Relaxed surfaces of BiY3C (Pm-3m)

Miller indices refer to the conventional cell with roughly a = 4.9 Å. A slab's termination, or an adsorbate's site, needn't be the most stable one. Unless it was free, the lattice is the bulk crystal's, which may come from another functional.

A (100) slab (3 Bi, 3 C and 9 Y atoms), relaxed in r2SCAN with the first 5 atoms held:
15
Lattice="4.9158 0 0 0 4.9158 0 0 0 27.5896" pbc="T T F"
Bi 0 0 12.566
Y 2.458 2.458 12.566
Y 2.458 0 15.024
Y 0 2.458 15.024
C 2.458 2.458 15.024
Bi 0 0 7.794
Y 2.458 2.458 7.764
C 2.458 2.458 10.048
Y 2.458 0 10.163
Y 0 2.458 10.163
Bi 0 0 17.48
Y 2.458 2.458 17.503
C 2.458 2.458 19.84
Y 2.458 0 20.1
Y 0 2.458 20.1

A (110) slab (4 Bi, 4 C and 12 Y atoms), relaxed in r2SCAN:
20
Lattice="4.9158 0 0 0 6.952 0 0 0 29.2041" pbc="T T F"
Y 2.458 1.791 7.965
Y 0 6.772 9.261
C 2.458 0.123 9.468
Bi 0 3.334 9.499
Y 2.458 4.986 10.857
Y 2.458 1.582 11.346
Bi 0 0.063 12.836
C 2.458 3.545 12.874
Y 0 3.581 12.919
Y 2.458 5.505 14.387
Y 2.458 2.029 14.817
Y 0 0.105 16.286
C 2.458 0.069 16.33
Bi 0 3.539 16.368
Y 2.458 5.058 17.858
Y 2.458 1.509 18.347
C 2.458 3.599 19.736
Bi 0 6.81 19.705
Y 0 3.296 19.943
Y 2.458 5.267 21.24

A (310) slab (7 Bi, 7 C and 21 Y atoms), relaxed in r2SCAN with the first 13 atoms held:
35
Lattice="4.9158 0 0 0 15.5452 0 0 0 26.1817" pbc="T T F"
Bi 0 1.555 11.536
Y 0 9.327 11.536
C 2.458 9.327 11.536
Y 2.458 6.995 12.314
Y 2.458 14.768 12.314
Y 0 4.664 13.091
C 2.458 4.664 13.091
Bi 0 12.436 13.091
Y 2.458 2.332 13.868
Y 2.458 10.104 13.868
Y 0 0 14.645
C 2.458 0 14.645
Bi 0 7.773 14.645
Y 2.458 12.951 7.852
Y 0 3.236 8.359
C 2.458 3.041 8.588
Bi 0 10.903 8.593
Y 2.458 0.819 9.116
Y 2.458 8.651 9.306
C 2.458 13.951 9.883
Bi 0 6.303 10.032
Y 0 14.056 9.988
Y 2.458 4.063 10.635
Y 2.458 11.685 10.877
Y 2.458 5.481 15.389
Y 2.458 13.169 15.539
C 2.458 10.794 16.108
Bi 0 3.088 16.239
Y 0 10.914 16.495
Y 2.458 0.649 16.95
Y 2.458 8.607 17.058
Bi 0 14.06 17.507
C 2.458 6.149 17.649
Y 0 6.366 17.835
Y 2.458 4.094 18.545

A (210) slab (6 Bi, 6 C and 18 Y atoms), relaxed in r2SCAN with the first 13 atoms held:
30
Lattice="4.9158 0 0 0 10.9921 0 0 0 28.4906" pbc="T T F"
Y 2.458 0 12.047
Y 0 5.496 12.047
C 2.458 5.496 12.047
Y 2.458 3.298 13.146
Bi 0 8.794 13.146
Y 0 1.099 14.245
C 2.458 1.099 14.245
Y 2.458 6.595 14.245
Bi 0 4.397 15.344
Y 2.458 9.893 15.344
Y 2.458 2.198 16.444
Y 0 7.694 16.444
C 2.458 7.694 16.444
Y 2.458 8.678 7.875
Y 2.458 1.021 8.71
Bi 0 6.727 8.906
Y 2.458 4.613 9.824
C 2.458 9.94 9.798
Y 0 9.933 9.949
Bi 0 2.256 10.819
Y 2.458 7.741 11.044
Bi 0 0.014 17.5
Y 2.458 5.53 17.706
C 2.458 3.275 18.526
Y 2.458 8.791 18.737
Y 0 3.391 18.888
Bi 0 6.718 19.567
Y 2.458 1.237 19.942
C 2.458 10.061 20.642
Y 0 9.923 20.924
